Relaxed structures from a DFT study of an adlayer of N(CH3)2 on Si-terminated ZrSi2(021) (axes c < a < b)

They can include metastable forms and reference structures, such as a clean host or a free molecule. Learned potentials proposed many of the starting structures, and made any amorphous part.

A slab (C12H36N6Si36Zr18), relaxed in rev-vdW-DF2 with the first 30 atoms held:
108
Lattice="9.9472 0 0 -3.7619 9.2084 0 0 0 27.5" pbc="T T F"
Si 2.498 0.55 6
Si 4.559 3.619 6
Si 6.621 6.689 6
Si 7.399 1.712 6.352
Si -0.487 4.781 6.352
Si 1.575 7.851 6.352
Zr 9.669 0.187 7.045
Zr 1.783 3.256 7.045
Zr 3.845 6.326 7.045
Zr 4.782 1.242 7.301
Zr 6.844 4.311 7.301
Zr -1.041 7.381 7.301
Si -0.833 2.787 7.993
Si 1.229 5.856 7.993
Si 3.291 8.926 7.993
Si 2.007 0.879 8.345
Si 4.068 3.949 8.345
Si 6.13 7.018 8.345
Si 5.917 2.707 9.291
Si -1.969 5.777 9.291
Si 0.093 8.846 9.291
Si 8.756 0.8 9.642
Si 0.871 3.869 9.642
Si 2.932 6.939 9.642
Zr 3.141 2.345 10.335
Zr 5.202 5.414 10.335
Zr -2.683 8.484 10.335
Zr 6.14 0.33 10.591
Zr 8.202 3.4 10.591
Zr 0.316 6.469 10.591
Si 0.5 1.893 11.229
Si 2.558 4.987 11.282
Si 4.623 8.033 11.257
Si 5.45 3.01 11.607
Si -2.349 6.072 11.633
Si -0.371 9.144 11.633
Si 7.258 1.786 12.543
Si 1.433 7.932 12.606
Si -0.617 4.881 12.792
Si 2.253 2.974 13.004
Si 4.345 6.006 13.042
Si -3.544 9.011 12.991
Zr 6.692 4.394 13.498
Zr 4.624 1.351 13.552
Zr -1.178 7.532 13.672
Zr -0.399 2.338 13.812
Zr 3.702 8.704 13.836
Zr 1.728 5.687 13.979
Si 1.971 0.952 14.339
Si 4.126 3.891 14.374
Si 6.134 6.975 14.417
Si 7.102 2.054 15.034
Si 1.259 8.255 15.237
H 0.391 3.655 15.329
H 8.663 0.094 15.695
N 0.846 1.527 15.7
H 3.466 6.271 15.793
Si -0.239 6.25 15.868
H 3.554 8.094 15.994
C 0.78 2.917 16.096
N 3.89 4.255 16.084
N 5.572 7.329 16.053
H 1.978 5.295 16.166
C 4.622 8.366 16.246
H 1.773 3.318 16.336
H 7.642 4.417 16.31
C 3.096 5.405 16.361
H 3.512 0.86 16.701
H -2.791 8.885 16.708
N 7.253 2.415 16.781
C 0.802 0.735 16.938
H 4.897 2.647 16.923
H 0.099 3.016 16.95
N 1.245 8.646 17.015
H 6.881 6.1 17.062
C 4.151 3.397 17.21
C 7.453 3.775 17.186
C 5.939 6.616 17.244
H 4.561 8.667 17.297
H -0.165 0.872 17.44
H 3.113 5.667 17.428
C 3.968 0.299 17.526
H 6.759 0.599 17.628
H 1.582 1.086 17.633
H 3.247 2.872 17.576
H 5.192 5.87 17.56
N -0.274 5.956 17.641
H 6.578 4.161 17.735
H 2.804 7.456 17.822
C 7.091 1.583 17.939
H 8.314 3.853 17.868
H 1.311 4.548 17.876
H -1.757 7.4 18.035
H -0.586 8.948 18.044
H 4.538 3.984 18.067
H 6.074 7.322 18.086
C 1.887 7.967 18.125
H 4.383 1.013 18.262
C 0.504 5.013 18.436
H 8.031 1.506 18.532
H 6.33 1.998 18.635
C -1.192 6.624 18.553
H 1.229 7.232 18.594
H -0.131 4.206 18.856
H 2.157 8.694 18.915
H -1.904 5.906 19.009
H 0.956 5.52 19.312
H -0.64 7.096 19.39

A slab (C14H42N7Si36Zr18), relaxed in rev-vdW-DF2 with the first 30 atoms held:
117
Lattice="9.9472 0 0 -3.7619 9.2084 0 0 0 27.5" pbc="T T F"
Si 2.498 0.55 6
Si 4.559 3.619 6
Si 6.621 6.689 6
Si 7.399 1.712 6.352
Si -0.487 4.781 6.352
Si 1.575 7.851 6.352
Zr 9.669 0.187 7.045
Zr 1.783 3.256 7.045
Zr 3.845 6.326 7.045
Zr 4.782 1.242 7.301
Zr 6.844 4.311 7.301
Zr -1.041 7.381 7.301
Si -0.833 2.787 7.993
Si 1.229 5.856 7.993
Si 3.291 8.926 7.993
Si 2.007 0.879 8.345
Si 4.068 3.949 8.345
Si 6.13 7.018 8.345
Si 5.917 2.707 9.291
Si -1.969 5.777 9.291
Si 0.093 8.846 9.291
Si 8.756 0.8 9.642
Si 0.871 3.869 9.642
Si 2.932 6.939 9.642
Zr 3.141 2.345 10.335
Zr 5.202 5.414 10.335
Zr -2.683 8.484 10.335
Zr 6.14 0.33 10.591
Zr 8.202 3.4 10.591
Zr 0.316 6.469 10.591
Si 2.536 4.955 11.22
Si 4.626 8.051 11.242
Si 0.482 1.868 11.281
Si 5.48 2.991 11.625
Si -2.417 6.088 11.614
Si -0.346 9.157 11.632
Si -0.589 4.845 12.546
Si 7.22 1.817 12.712
Si 1.41 8.002 12.719
Si 2.156 2.931 12.93
Si 4.308 6.053 12.967
Si -3.509 9.075 13.04
Zr 6.71 4.449 13.536
Zr -1.176 7.46 13.565
Zr 4.608 1.412 13.665
Zr 1.666 5.546 13.824
Zr -0.445 2.502 13.89
Zr 3.809 8.651 13.89
Si 3.876 3.99 14.138
Si 6.165 6.954 14.292
Si 1.973 0.872 14.535
Si -0.73 5.067 15.104
Si 7.181 1.623 15.471
H 5.355 9.203 15.501
N 2.913 4.544 15.62
H -1.894 7.367 15.588
H 7.112 4.176 15.671
H -0.21 8.133 15.669
Si 1.849 8.643 15.74
N 5.673 2.586 15.823
H 5.357 4.708 15.774
H 2.083 2.634 15.947
H -0.528 3.09 16.015
H 4.196 6.16 15.996
N 5.915 7.271 16.019
H 3.964 8.125 16.046
C 6.091 3.956 16.085
C -1.24 8.106 16.136
H 0.047 1.369 16.183
C 5.064 8.381 16.192
N 1.951 0.19 16.257
C 2.104 3.622 16.419
H 1.085 3.994 16.509
C 3.427 5.576 16.503
H 4.143 1.441 16.717
C -0.533 2.176 16.667
H 2.624 6.243 16.8
H 0.866 6.565 16.834
N 8.067 1.819 17.014
C 4.827 2.252 16.977
N -0.705 5.193 16.982
H 7.266 6.052 17.02
H -1.108 7.615 17.101
H 4.235 3.13 17.238
H 6.236 4.111 17.16
C 6.403 6.681 17.238
H 5.091 8.81 17.196
H 2.516 3.52 17.439
H 3.852 5.133 17.428
H 0.039 2.502 17.542
C 1.634 0.553 17.636
C 0.347 5.961 17.583
N 1.997 8.544 17.604
H 7.83 3.839 17.798
H 5.638 6.08 17.765
H 0.57 0.447 17.891
H 1.933 1.579 17.893
H 5.434 2.01 17.858
H 6.725 7.465 17.946
H 3.884 0.221 17.988
H 3.841 7.49 17.973
C -1.379 4.573 18.105
H 1.082 5.313 18.105
H -1.601 9.085 18.323
C 7.881 1.476 18.412
H -0.062 6.627 18.365
C 2.916 7.784 18.461
C 0.954 8.984 18.516
H 6.881 1.076 18.568
H 8.599 0.705 18.762
H -0.641 4.054 18.755
H -1.858 5.334 18.761
H 2.433 6.869 18.855
H 8.021 2.346 19.08
H 0.569 8.148 19.128
H 5.099 0.521 19.247
H 3.187 8.388 19.347

A slab (C14H42N7Si36Zr18), relaxed in rev-vdW-DF2 with the first 30 atoms held:
117
Lattice="9.9472 0 0 -3.7619 9.2084 0 0 0 27.5" pbc="T T F"
Si 2.498 0.55 6
Si 4.559 3.619 6
Si 6.621 6.689 6
Si 7.399 1.712 6.352
Si -0.487 4.781 6.352
Si 1.575 7.851 6.352
Zr 9.669 0.187 7.045
Zr 1.783 3.256 7.045
Zr 3.845 6.326 7.045
Zr 4.782 1.242 7.301
Zr 6.844 4.311 7.301
Zr -1.041 7.381 7.301
Si -0.833 2.787 7.993
Si 1.229 5.856 7.993
Si 3.291 8.926 7.993
Si 2.007 0.879 8.345
Si 4.068 3.949 8.345
Si 6.13 7.018 8.345
Si 5.917 2.707 9.291
Si -1.969 5.777 9.291
Si 0.093 8.846 9.291
Si 8.756 0.8 9.642
Si 0.871 3.869 9.642
Si 2.932 6.939 9.642
Zr 3.141 2.345 10.335
Zr 5.202 5.414 10.335
Zr -2.683 8.484 10.335
Zr 6.14 0.33 10.591
Zr 8.202 3.4 10.591
Zr 0.316 6.469 10.591
Si 0.536 1.898 11.311
Si 2.57 4.94 11.281
Si 4.613 8.003 11.276
Si -2.444 6.081 11.634
Si -0.328 9.164 11.621
Si 5.419 3.047 11.656
Si 7.216 1.832 12.575
Si -0.611 4.875 12.587
Si 1.354 7.99 12.802
Si 2.257 2.97 12.917
Si 4.278 6.048 12.915
Si -3.581 9.108 12.995
Zr -1.254 7.552 13.551
Zr 4.551 1.455 13.679
Zr 6.642 4.444 13.665
Zr -0.492 2.518 13.807
Zr 3.733 8.723 13.817
Zr 1.717 5.483 13.874
Si 6.037 6.981 14.296
Si 1.862 0.98 14.487
Si 7.02 2.035 15.121
Si -1.059 5.33 15.089
H 0.883 4.242 15.28
H 8.909 0.165 15.453
N 3.023 4.583 15.523
Si 4.678 3.602 15.632
H -1.984 7.534 15.6
Si 5.532 0.027 15.684
H -0.314 8.312 15.68
H 1.881 2.854 15.768
H 2.452 6.635 15.817
H -0.69 3.318 15.87
C 1.807 3.938 15.915
H -0.207 1.561 16.01
H 4.175 6.224 16.001
N 5.79 7.461 15.975
H 3.79 8.253 15.96
C -1.339 8.287 16.136
C 4.885 8.532 16.132
N 1.828 0.369 16.216
C 3.17 5.852 16.204
C -0.776 2.384 16.501
N 7.8 2.11 16.756
H 0.855 6.862 16.818
H 1.459 4.181 16.92
N -0.73 5.481 16.865
H 6.616 5.807 16.861
H -1.232 7.827 17.118
H 4.853 8.958 17.138
C 6.146 6.745 17.166
H 2.986 5.767 17.284
H 2.777 2.479 17.433
H -0.233 2.639 17.415
N 1.786 8.933 17.442
C 1.301 0.638 17.548
H 3.827 0.882 17.527
N 4.602 3.489 17.477
H 7.755 4.145 17.469
C 0.306 6.226 17.511
H 0.285 0.255 17.72
H 1.281 1.699 17.797
H 5.257 6.503 17.768
H 6.836 7.308 17.821
C -1.447 4.809 17.908
H 3.471 7.702 17.904
C 7.496 1.829 18.142
C 3.354 3.111 18.098
H 1.01 5.559 18.052
C 4.478 0.326 18.202
H 6.305 4.495 18.238
H 1.947 0.156 18.298
H 6.42 1.74 18.27
H -0.123 6.87 18.306
H 2.748 3.995 18.406
C 2.584 8.137 18.361
H 7.984 0.905 18.503
H -0.761 4.209 18.545
C 5.346 4.117 18.55
H -1.924 5.537 18.597
H 0.127 8.767 18.74
H 7.855 2.635 18.805
H 1.988 7.318 18.801
H 4.871 1.008 18.981
H 3.53 2.547 19.034
H 4.771 4.96 19
H 2.912 8.76 19.215
H 5.51 3.397 19.377
